Relaxed crystal structures

BaClF (P4/nmm), relaxed in PBE0:
{"group": "P4/nmm", "origin": 2, "cell": {"a": 4.412, "c": 7.266}, "sites": [["Ba", "2c", 0.25, 0.25, 0.2034], ["Cl", "2c", 0.25, 0.25, 0.6476], ["F", "2a", 0.75, 0.25, 0]]}

SrClF (P4/nmm), relaxed in PBE0:
{"group": "P4/nmm", "origin": 2, "cell": {"a": 4.135, "c": 7.004}, "sites": [["Sr", "2c", 0.25, 0.25, 0.1996], ["Cl", "2c", 0.25, 0.25, 0.6444], ["F", "2a", 0.75, 0.25, 0]]}

SrIF (P4/nmm), relaxed in PBE0:
{"group": "P4/nmm", "origin": 2, "cell": {"a": 4.239, "c": 9.704}, "sites": [["Sr", "2c", 0.25, 0.25, 0.1386], ["I", "2c", 0.25, 0.25, 0.691], ["F", "2a", 0.75, 0.25, 0]]}

SrAuF (P4/nmm), relaxed in PBE0:
{"group": "P4/nmm", "origin": 2, "cell": {"a": 3.996, "c": 7.946}, "sites": [["Sr", "2c", 0.25, 0.25, 0.1815], ["Au", "2c", 0.25, 0.25, 0.5845], ["F", "2a", 0.75, 0.25, 0]]}

SrIBr (P4/nmm), relaxed in PBE0:
{"group": "P4/nmm", "origin": 2, "cell": {"a": 5.043, "c": 8.306}, "sites": [["Sr", "2c", 0.25, 0.25, 0.2255], ["I", "2c", 0.25, 0.25, 0.6301], ["Br", "2a", 0.75, 0.25, 0]]}

SrF2 (P4/nmm), relaxed in PBE0:
{"group": "P4/nmm", "origin": 2, "cell": {"a": 3.826, "c": 6.269}, "sites": [["Sr", "2c", 0.25, 0.25, 0.2385], ["F", "2c", 0.25, 0.25, 0.6284], ["F", "2a", 0.75, 0.25, 0]]}
